Relaxed structures from a DFT study of these cases:
- interstitial S in MoSi2 (I4/mmm)
- off-center S on Mo's site in MoSi2 (I4/mmm)
- S on Si's site in MoSi2 (I4/mmm)

They can include metastable forms and reference structures, such as a clean host or a free molecule. Learned potentials proposed many of the starting structures, and made any amorphous part.

A periodic cell (Mo75SSi150), relaxed in r2SCAN:
226
Lattice="-16.0086 0 0 0 16.0086 0 -8.0043 8.0043 -11.7282" pbc="T T T"
Mo -20.774 8.02 -11.699
Mo -17.599 8.009 -11.72
Mo -14.418 8.009 -11.72
Mo -11.243 8.02 -11.699
Mo -8.004 8.021 -11.71
Mo -20.798 11.214 -11.721
Mo -11.219 11.214 -11.721
Mo -20.798 17.602 -11.721
Mo -11.219 17.602 -11.721
Mo -20.774 20.796 -11.699
Mo -17.599 20.806 -11.72
Mo -14.418 20.806 -11.72
Mo -11.243 20.796 -11.699
Mo -8.004 20.795 -11.71
Si -22.409 9.607 -10.425
Si -19.19 9.615 -10.427
Si -16.009 9.611 -10.435
Si -12.827 9.615 -10.427
Si -9.609 9.607 -10.425
Si -22.415 12.807 -10.444
Si -19.207 12.813 -10.442
Si -16.009 12.811 -10.441
Si -12.81 12.813 -10.442
Si -9.602 12.807 -10.444
Si -22.415 16.008 -10.444
Si -19.207 16.002 -10.442
Si -16.009 16.005 -10.441
Si -12.81 16.002 -10.442
Si -9.602 16.008 -10.444
Si -22.409 19.208 -10.425
Si -19.19 19.201 -10.427
Si -16.009 19.204 -10.435
Si -12.827 19.201 -10.427
Si -9.609 19.208 -10.425
Si -22.415 22.412 -10.415
Si -19.18 22.412 -10.423
Si -16.009 22.412 -10.433
Si -12.837 22.412 -10.423
Si -9.603 22.412 -10.415
Si -20.8 8.006 -9.097
Si -17.603 8.008 -9.098
Si -14.414 8.008 -9.098
Si -11.217 8.006 -9.097
Si -8.004 8.006 -9.099
Si -20.813 11.205 -9.112
Si -17.607 11.214 -9.107
Si -14.41 11.214 -9.107
Si -11.204 11.205 -9.112
Si -8.004 11.205 -9.111
Si -20.82 14.408 -9.117
Si -17.616 14.408 -9.113
Si -14.401 14.408 -9.113
Si -11.197 14.408 -9.117
Si -8.004 14.408 -9.115
Si -20.813 17.611 -9.112
Si -17.607 17.601 -9.107
Si -14.41 17.601 -9.107
Si -11.204 17.611 -9.112
Si -8.004 17.61 -9.111
Si -20.8 20.81 -9.097
Si -17.603 20.808 -9.098
Si -14.414 20.808 -9.098
Si -11.217 20.81 -9.097
Si -8.004 20.81 -9.099
Mo -19.204 6.403 -7.812
Mo -16.009 6.403 -7.81
Mo -12.813 6.403 -7.812
Mo -9.611 6.403 -7.815
Mo -6.398 6.403 -7.815
Mo -19.208 9.605 -7.815
Mo -16.009 9.61 -7.813
Mo -12.809 9.605 -7.815
Mo -9.602 9.601 -7.822
Mo -6.407 9.601 -7.822
Mo -19.233 12.794 -7.844
Mo -16.009 12.807 -7.832
Mo -12.784 12.794 -7.844
Mo -9.597 12.801 -7.829
Mo -6.412 12.801 -7.829
Mo -19.233 16.022 -7.844
Mo -16.009 16.008 -7.832
Mo -12.784 16.022 -7.844
Mo -9.597 16.014 -7.829
Mo -6.412 16.014 -7.829
Mo -19.208 19.21 -7.815
Mo -16.009 19.205 -7.813
Mo -12.809 19.21 -7.815
Mo -9.602 19.215 -7.822
Mo -6.407 19.215 -7.822
Si -17.642 14.408 -6.559
Si -14.375 14.408 -6.559
Si -11.184 14.408 -6.551
Si -4.825 14.408 -6.551
Si -17.606 4.799 -6.526
Si -14.411 4.799 -6.526
Si -11.205 4.805 -6.531
Si -8.004 4.805 -6.531
Si -4.804 4.805 -6.531
Si -17.606 8.008 -6.526
Si -14.411 8.008 -6.526
Si -11.205 8.002 -6.531
Si -8.004 8.002 -6.531
Si -4.804 8.002 -6.531
Si -17.614 11.216 -6.539
Si -14.403 11.216 -6.539
Si -11.186 11.193 -6.544
Si -8.004 11.202 -6.535
Si -4.823 11.193 -6.544
Si -8.004 14.408 -6.538
Si -17.614 17.599 -6.539
Si -14.403 17.599 -6.539
Si -11.186 17.622 -6.544
Si -8.004 17.613 -6.535
Si -4.823 17.622 -6.544
Si -19.289 12.763 -5.258
Si -12.728 12.763 -5.258
Si -19.289 16.052 -5.258
Si -12.728 16.052 -5.258
Si -19.21 6.403 -5.197
Si -16.009 6.403 -5.193
Si -12.807 6.403 -5.197
Si -9.606 6.403 -5.198
Si -6.403 6.403 -5.198
Si -19.225 9.596 -5.202
Si -16.009 9.618 -5.197
Si -12.793 9.596 -5.202
Si -9.599 9.598 -5.2
Si -6.409 9.598 -5.2
Si -9.594 12.803 -5.203
Si -6.414 12.803 -5.203
Si -16.009 12.854 -5.222
Si -16.009 15.962 -5.222
Si -9.594 16.013 -5.203
Si -6.414 16.013 -5.203
Si -19.225 19.219 -5.202
Si -16.009 19.197 -5.197
Si -12.793 19.219 -5.202
Si -9.599 19.217 -5.2
Si -6.409 19.217 -5.2
Mo -17.939 14.408 -4.075
Mo -14.078 14.408 -4.075
Mo -17.612 4.796 -3.908
Mo -14.405 4.796 -3.908
Mo -11.204 4.806 -3.91
Mo -8.004 4.807 -3.911
Mo -4.805 4.806 -3.91
Mo -17.612 8.01 -3.908
Mo -14.405 8.01 -3.908
Mo -11.204 8.001 -3.91
Mo -8.004 8 -3.911
Mo -4.805 8.001 -3.91
Mo -17.627 11.214 -3.905
Mo -14.39 11.214 -3.905
Mo -11.19 11.191 -3.913
Mo -8.004 11.199 -3.911
Mo -4.818 11.191 -3.913
Mo -11.141 14.408 -3.901
Mo -8.004 14.408 -3.914
Mo -4.868 14.408 -3.901
Mo -17.627 17.601 -3.905
Mo -14.39 17.601 -3.905
Mo -11.19 17.625 -3.913
Mo -8.004 17.617 -3.911
Mo -4.818 17.625 -3.913
S -16.009 14.408 -3.059
Si -16.009 3.223 -2.623
Si -12.791 3.208 -2.626
Si -9.597 3.211 -2.621
Si -6.411 3.211 -2.621
Si -3.218 3.208 -2.626
Si -16.009 6.403 -2.623
Si -12.804 6.403 -2.623
Si -9.603 6.403 -2.622
Si -6.406 6.403 -2.622
Si -3.204 6.403 -2.623
Si -16.009 9.584 -2.623
Si -12.791 9.598 -2.626
Si -9.597 9.596 -2.621
Si -6.411 9.596 -2.621
Si -3.218 9.598 -2.626
Si -12.756 12.794 -2.617
Si -9.591 12.806 -2.62
Si -6.418 12.806 -2.62
Si -3.253 12.794 -2.617
Si -12.756 16.021 -2.617
Si -9.591 16.01 -2.62
Si -6.418 16.01 -2.62
Si -3.253 16.021 -2.617
Si -16.009 12.387 -2.424
Si -16.009 16.429 -2.424
Si -11.18 1.608 -1.283
Si -8.004 1.607 -1.287
Si -4.829 1.608 -1.283
Si -14.403 4.806 -1.287
Si -11.201 4.806 -1.288
Si -8.004 4.806 -1.288
Si -4.808 4.806 -1.288
Si -1.605 4.806 -1.287
Si -14.403 8.001 -1.287
Si -11.201 8.001 -1.288
Si -8.004 8 -1.288
Si -4.808 8.001 -1.288
Si -1.605 8.001 -1.287
Si -11.18 11.199 -1.283
Si -8.004 11.2 -1.287
Si -4.829 11.199 -1.283
Si -11.174 14.408 -1.283
Si -8.004 14.408 -1.285
Si -4.835 14.408 -1.283
Si -14.311 1.633 -1.241
Si -1.697 1.633 -1.241
Si -14.311 11.174 -1.241
Si -1.697 11.174 -1.241
Si -14.25 14.408 -1.192
Si -1.759 14.408 -1.192
Mo -16.009 3.199 -0.003
Mo -9.601 3.206 0
Mo -6.408 3.206 0
Mo -16.009 6.403 -0.008
Mo -12.808 6.403 -0.006
Mo -9.604 6.403 -0.005
Mo -6.404 6.403 -0.005
Mo -3.2 6.403 -0.006
Mo -16.009 9.607 -0.003
Mo -9.601 9.601 0
Mo -6.408 9.601 0

A periodic cell (Mo75SSi150), relaxed in r2SCAN:
226
Lattice="-16.0086 0 0 0 16.0086 0 -8.0043 8.0043 -11.7282" pbc="T T T"
Mo -17.565 8.03 -11.712
Mo -14.401 8.011 -11.727
Mo -20.746 8.069 -11.693
Mo -17.597 11.219 -11.724
Mo -14.406 11.216 -11.724
Mo -11.216 11.213 -11.724
Mo -8.02 11.202 -11.726
Mo -17.608 14.408 -11.727
Mo -14.409 14.408 -11.722
Mo -11.214 14.408 -11.722
Mo -8.013 14.408 -11.727
Mo -17.597 17.596 -11.724
Mo -14.406 17.599 -11.724
Mo -11.216 17.602 -11.724
Mo -8.02 17.613 -11.726
Mo -20.746 20.747 -11.693
Mo -17.565 20.785 -11.712
Mo -14.401 20.805 -11.727
Si -22.407 9.612 -10.434
Si -19.189 9.625 -10.426
Si -15.985 9.629 -10.427
Si -12.816 9.617 -10.434
Si -9.638 9.629 -10.429
Si -22.418 12.81 -10.439
Si -19.212 12.813 -10.439
Si -16.006 12.815 -10.433
Si -12.811 12.813 -10.432
Si -9.616 12.813 -10.433
Si -22.418 16.005 -10.439
Si -19.212 16.003 -10.439
Si -16.006 16 -10.433
Si -12.811 16.003 -10.432
Si -9.616 16.002 -10.433
Si -22.407 19.203 -10.434
Si -19.189 19.19 -10.426
Si -15.985 19.187 -10.427
Si -12.816 19.198 -10.434
Si -9.638 19.187 -10.429
Si -22.362 22.412 -10.439
Si -19.18 22.412 -10.412
Si -15.983 22.412 -10.426
Si -12.815 22.412 -10.438
Si -9.633 22.412 -10.438
Si -20.802 8.014 -9.1
Si -17.598 8.011 -9.098
Si -14.405 8.007 -9.103
Si -11.214 8.008 -9.106
Si -8.004 8.006 -9.116
Si -20.815 11.21 -9.107
Si -17.608 11.214 -9.103
Si -14.407 11.215 -9.099
Si -11.214 11.214 -9.099
Si -8.009 11.209 -9.106
Si -20.819 14.408 -9.109
Si -17.614 14.408 -9.106
Si -14.411 14.408 -9.099
Si -11.212 14.408 -9.096
Si -8.011 14.408 -9.104
Si -20.815 17.605 -9.107
Si -17.608 17.602 -9.103
Si -14.407 17.6 -9.099
Si -11.214 17.602 -9.099
Si -8.009 17.606 -9.106
Si -20.802 20.801 -9.1
Si -17.598 20.804 -9.098
Si -14.405 20.808 -9.103
Si -11.214 20.808 -9.106
Si -8.004 20.809 -9.116
Mo -19.203 6.403 -7.819
Mo -16.006 6.403 -7.818
Mo -12.806 6.403 -7.821
Mo -9.602 6.403 -7.835
Mo -6.399 6.403 -7.841
Mo -19.21 9.607 -7.821
Mo -16.007 9.607 -7.817
Mo -12.81 9.606 -7.816
Mo -9.606 9.602 -7.825
Mo -6.41 9.605 -7.825
Mo -19.218 12.807 -7.822
Mo -16.014 12.809 -7.811
Mo -12.813 12.809 -7.8
Mo -9.613 12.809 -7.811
Mo -6.412 12.806 -7.821
Mo -19.218 16.008 -7.822
Mo -16.014 16.006 -7.811
Mo -12.813 16.007 -7.8
Mo -9.613 16.006 -7.811
Mo -6.412 16.009 -7.821
Mo -19.21 19.208 -7.821
Mo -16.007 19.209 -7.817
Mo -12.81 19.209 -7.816
Mo -9.606 19.214 -7.825
Mo -6.41 19.211 -7.825
Si -17.616 4.807 -6.534
Si -14.411 4.807 -6.533
Si -11.205 4.807 -6.537
Si -8 4.809 -6.542
Si -4.807 4.807 -6.538
Si -17.616 8 -6.534
Si -14.411 8 -6.533
Si -11.205 7.999 -6.537
Si -8 7.998 -6.542
Si -4.807 8 -6.538
Si -17.622 11.2 -6.54
Si -14.416 11.197 -6.532
Si -11.203 11.198 -6.533
Si -8.007 11.205 -6.534
Si -4.812 11.202 -6.538
Si -17.633 14.408 -6.541
Si -14.425 14.408 -6.523
Si -11.206 14.408 -6.515
Si -8.005 14.408 -6.53
Si -4.813 14.408 -6.537
Si -17.622 17.615 -6.54
Si -14.416 17.619 -6.532
Si -11.203 17.617 -6.533
Si -8.007 17.61 -6.534
Si -4.812 17.613 -6.538
Si -19.218 6.403 -5.202
Si -16.017 6.403 -5.199
Si -12.808 6.403 -5.199
Si -9.6 6.403 -5.206
Si -6.403 6.403 -5.207
Si -19.23 9.589 -5.21
Si -16.034 9.576 -5.212
Si -12.807 9.579 -5.209
Si -9.584 9.578 -5.214
Si -6.405 9.596 -5.207
Si -19.236 12.798 -5.212
Si -16.038 12.796 -5.219
Si -12.817 12.814 -5.198
Si -9.607 12.811 -5.197
Si -6.409 12.803 -5.202
Si -19.236 16.017 -5.212
Si -16.038 16.019 -5.219
Si -12.817 16.001 -5.198
Si -9.607 16.004 -5.197
Si -6.409 16.012 -5.202
Si -19.23 19.226 -5.21
Si -16.034 19.239 -5.212
Si -12.807 19.236 -5.209
Si -9.584 19.237 -5.214
Si -6.405 19.22 -5.207
Mo -17.619 4.809 -3.911
Mo -14.414 4.804 -3.91
Mo -11.203 4.808 -3.914
Mo -8.001 4.809 -3.916
Mo -4.809 4.807 -3.913
Mo -17.619 7.998 -3.911
Mo -14.414 8.003 -3.91
Mo -11.203 7.999 -3.914
Mo -8.001 7.998 -3.916
Mo -4.809 7.999 -3.913
Mo -17.645 11.179 -3.933
Mo -14.45 11.183 -3.916
Mo -11.181 11.171 -3.926
Mo -8.003 11.195 -3.914
Mo -4.815 11.198 -3.915
Mo -17.638 14.408 -3.918
Mo -14.468 14.408 -3.889
Mo -11.21 14.408 -3.853
Mo -8.007 14.408 -3.905
Mo -4.813 14.408 -3.913
Mo -17.645 17.636 -3.933
Mo -14.45 17.633 -3.916
Mo -11.181 17.645 -3.926
Mo -8.003 17.621 -3.914
Mo -4.815 17.618 -3.915
Si -12.774 12.44 -2.679
Si -16.137 12.691 -2.693
Si -16.137 16.124 -2.693
Si -12.774 16.375 -2.679
Si -16.031 3.228 -2.624
Si -9.589 3.228 -2.625
Si -6.404 3.214 -2.625
Si -3.221 3.22 -2.626
Si -12.807 3.253 -2.621
Si -16.021 6.403 -2.622
Si -12.809 6.403 -2.623
Si -9.6 6.403 -2.624
Si -6.404 6.403 -2.624
Si -3.211 6.403 -2.622
Si -16.031 9.579 -2.624
Si -12.807 9.554 -2.621
Si -9.589 9.579 -2.625
Si -6.404 9.593 -2.625
Si -3.221 9.587 -2.626
Si -9.56 12.756 -2.637
Si -6.403 12.796 -2.627
Si -3.243 12.779 -2.641
Si -6.403 16.019 -2.627
Si -3.243 16.036 -2.641
Si -9.56 16.059 -2.637
Si -13.052 14.408 -1.72
S -15.097 14.408 -1.461
Si -14.442 1.644 -1.267
Si -7.983 1.621 -1.285
Si -4.815 1.616 -1.288
Si -1.64 1.628 -1.285
Si -11.152 1.652 -1.262
Si -14.416 4.813 -1.283
Si -11.2 4.814 -1.285
Si -7.998 4.812 -1.286
Si -4.809 4.811 -1.286
Si -1.614 4.81 -1.285
Si -14.416 7.994 -1.283
Si -11.2 7.992 -1.285
Si -7.998 7.994 -1.286
Si -4.809 7.995 -1.286
Si -1.614 7.997 -1.285
Si -14.442 11.163 -1.267
Si -11.152 11.155 -1.262
Si -7.983 11.185 -1.285
Si -4.815 11.191 -1.288
Si -1.64 11.178 -1.285
Si -10.835 14.408 -1.252
Si -7.959 14.408 -1.283
Si -4.821 14.408 -1.29
Si -1.776 14.408 -1.312
Mo -3.212 0.01 0
Mo -12.809 3.214 -0.003
Mo -12.811 6.403 -0.001
Mo -12.809 9.593 -0.003
Mo -16.021 12.809 -0.028
Mo -3.212 12.796 0
Mo -16.021 16.006 -0.028

A periodic cell (Mo74SSi150), relaxed in r2SCAN:
225
Lattice="-16.0086 0 0 0 16.0086 0 -8.0043 8.0043 -11.7282" pbc="T T T"
Mo -17.608 14.409 -11.726
Mo -14.409 14.409 -11.726
Mo -17.608 17.608 -11.726
Mo -14.409 17.608 -11.726
S -8.004 8.004 -10.883
Si -22.355 9.663 -10.459
Si -9.663 9.663 -10.459
Si -22.355 22.355 -10.459
Si -9.663 22.355 -10.459
Si -19.204 9.61 -10.441
Si -16.009 9.604 -10.443
Si -12.813 9.61 -10.441
Si -22.407 12.813 -10.441
Si -19.206 12.811 -10.445
Si -16.009 12.808 -10.44
Si -12.811 12.811 -10.445
Si -9.61 12.813 -10.441
Si -22.413 16.009 -10.443
Si -19.209 16.009 -10.44
Si -16.009 16.009 -10.436
Si -12.808 16.009 -10.44
Si -9.604 16.009 -10.443
Si -22.407 19.204 -10.441
Si -19.206 19.206 -10.445
Si -16.009 19.209 -10.44
Si -12.811 19.206 -10.445
Si -9.61 19.204 -10.441
Si -19.204 22.407 -10.441
Si -16.009 22.413 -10.443
Si -12.813 22.407 -10.441
Si -20.823 8.004 -9.129
Si -17.61 8.004 -9.109
Si -14.407 8.004 -9.109
Si -11.195 8.004 -9.129
Si -20.799 11.218 -9.104
Si -17.607 11.206 -9.108
Si -14.41 11.206 -9.108
Si -11.218 11.218 -9.104
Si -8.004 11.195 -9.129
Si -20.811 14.41 -9.108
Si -17.609 14.408 -9.105
Si -14.408 14.408 -9.105
Si -11.206 14.41 -9.108
Si -8.004 14.407 -9.109
Si -20.811 17.607 -9.108
Si -17.609 17.609 -9.105
Si -14.408 17.609 -9.105
Si -11.206 17.607 -9.108
Si -8.004 17.61 -9.109
Si -20.799 20.799 -9.104
Si -17.607 20.811 -9.108
Si -14.41 20.811 -9.108
Si -11.218 20.799 -9.104
Si -8.004 20.823 -9.129
Si -8.004 8.004 -8.802
Mo -19.212 6.403 -7.821
Mo -16.009 6.404 -7.822
Mo -12.805 6.403 -7.821
Mo -9.615 6.393 -7.794
Mo -6.393 6.393 -7.794
Mo -19.212 9.606 -7.821
Mo -16.009 9.604 -7.822
Mo -12.805 9.606 -7.821
Mo -9.615 9.615 -7.794
Mo -6.393 9.615 -7.794
Mo -19.209 12.809 -7.82
Mo -16.009 12.808 -7.817
Mo -12.809 12.809 -7.82
Mo -9.606 12.805 -7.821
Mo -6.403 12.805 -7.821
Mo -19.21 16.009 -7.817
Mo -16.009 16.009 -7.813
Mo -12.808 16.009 -7.817
Mo -9.604 16.009 -7.822
Mo -6.404 16.009 -7.822
Mo -19.209 19.209 -7.82
Mo -16.009 19.21 -7.817
Mo -12.809 19.209 -7.82
Mo -9.606 19.212 -7.821
Mo -6.403 19.212 -7.821
Si -17.611 4.803 -6.533
Si -14.407 4.803 -6.533
Si -11.213 4.796 -6.526
Si -8.004 4.798 -6.527
Si -4.796 4.796 -6.526
Si -17.61 8.004 -6.534
Si -14.407 8.004 -6.534
Si -11.211 8.004 -6.527
Si -4.798 8.004 -6.527
Si -17.611 11.205 -6.533
Si -14.407 11.205 -6.533
Si -11.213 11.213 -6.526
Si -8.004 11.211 -6.527
Si -4.796 11.213 -6.526
Si -17.608 14.409 -6.528
Si -14.409 14.409 -6.528
Si -11.205 14.407 -6.533
Si -8.004 14.407 -6.534
Si -4.803 14.407 -6.533
Si -17.608 17.608 -6.528
Si -14.409 17.608 -6.528
Si -11.205 17.611 -6.533
Si -8.004 17.61 -6.534
Si -4.803 17.611 -6.533
Si -8.004 8.004 -6.422
Si -19.209 6.403 -5.198
Si -16.009 6.404 -5.201
Si -12.808 6.403 -5.198
Si -9.617 6.392 -5.185
Si -6.392 6.392 -5.185
Si -19.209 9.605 -5.198
Si -16.009 9.604 -5.201
Si -12.808 9.605 -5.198
Si -9.617 9.617 -5.185
Si -6.392 9.617 -5.185
Si -19.208 12.81 -5.196
Si -16.009 12.803 -5.197
Si -12.81 12.81 -5.196
Si -9.605 12.808 -5.198
Si -6.403 12.808 -5.198
Si -19.214 16.009 -5.197
Si -16.009 16.009 -5.181
Si -12.803 16.009 -5.197
Si -9.604 16.009 -5.201
Si -6.404 16.009 -5.201
Si -19.208 19.208 -5.196
Si -16.009 19.214 -5.197
Si -12.81 19.208 -5.196
Si -9.605 19.209 -5.198
Si -6.403 19.209 -5.198
Mo -17.613 4.807 -3.918
Mo -14.404 4.807 -3.918
Mo -11.207 4.802 -3.908
Mo -8.004 4.803 -3.905
Mo -4.802 4.802 -3.908
Mo -17.61 8.004 -3.913
Mo -14.407 8.004 -3.913
Mo -11.206 8.004 -3.905
Mo -8.004 8.004 -3.893
Mo -4.803 8.004 -3.905
Mo -17.613 11.202 -3.918
Mo -14.404 11.202 -3.918
Mo -11.207 11.207 -3.908
Mo -8.004 11.206 -3.905
Mo -4.802 11.207 -3.908
Mo -17.609 14.408 -3.907
Mo -14.408 14.408 -3.907
Mo -11.202 14.404 -3.918
Mo -8.004 14.407 -3.913
Mo -4.807 14.404 -3.918
Mo -17.609 17.609 -3.907
Mo -14.408 17.609 -3.907
Mo -11.202 17.613 -3.918
Mo -8.004 17.61 -3.913
Mo -4.807 17.613 -3.918
Si -16.009 3.21 -2.62
Si -12.82 3.189 -2.617
Si -9.605 3.203 -2.623
Si -6.404 3.203 -2.623
Si -3.189 3.189 -2.617
Si -16.009 6.402 -2.625
Si -12.806 6.404 -2.623
Si -9.605 6.403 -2.615
Si -6.403 6.403 -2.615
Si -3.203 6.404 -2.623
Si -16.009 9.607 -2.625
Si -12.806 9.605 -2.623
Si -9.605 9.605 -2.615
Si -6.403 9.605 -2.615
Si -3.203 9.605 -2.623
Si -16.009 12.798 -2.62
Si -12.82 12.82 -2.617
Si -9.605 12.806 -2.623
Si -6.404 12.806 -2.623
Si -3.189 12.82 -2.617
Si -16.009 16.009 -2.592
Si -12.798 16.009 -2.62
Si -9.607 16.009 -2.625
Si -6.402 16.009 -2.625
Si -3.21 16.009 -2.62
Si -14.44 1.568 -1.273
Si -11.199 1.61 -1.299
Si -8.004 1.601 -1.291
Si -4.809 1.61 -1.299
Si -1.568 1.568 -1.273
Si -14.398 4.809 -1.299
Si -11.201 4.807 -1.288
Si -8.004 4.802 -1.285
Si -4.807 4.807 -1.288
Si -1.61 4.809 -1.299
Si -14.408 8.004 -1.291
Si -11.206 8.004 -1.285
Si -8.004 8.004 -1.279
Si -4.802 8.004 -1.285
Si -1.601 8.004 -1.291
Si -14.398 11.199 -1.299
Si -11.201 11.201 -1.288
Si -8.004 11.206 -1.285
Si -4.807 11.201 -1.288
Si -1.61 11.199 -1.299
Si -14.44 14.44 -1.273
Si -11.199 14.398 -1.299
Si -8.004 14.408 -1.291
Si -4.809 14.398 -1.299
Si -1.568 14.44 -1.273
Mo -16.009 3.247 -0.017
Mo -12.791 3.218 -0.006
Mo -9.601 3.203 -0.001
Mo -6.408 3.203 -0.001
Mo -3.218 3.218 -0.006
Mo -16.009 6.4 -0.005
Mo -12.806 6.408 -0.001
Mo -3.203 6.408 -0.001
Mo -16.009 9.609 -0.005
Mo -12.806 9.601 -0.001
Mo -3.203 9.601 -0.001
Mo -16.009 12.761 -0.017
Mo -12.791 12.791 -0.006
Mo -9.601 12.806 -0.001
Mo -6.408 12.806 -0.001
Mo -3.218 12.791 -0.006
Mo -12.761 16.009 -0.017
Mo -9.609 16.009 -0.005
Mo -6.4 16.009 -0.005
Mo -3.247 16.009 -0.017
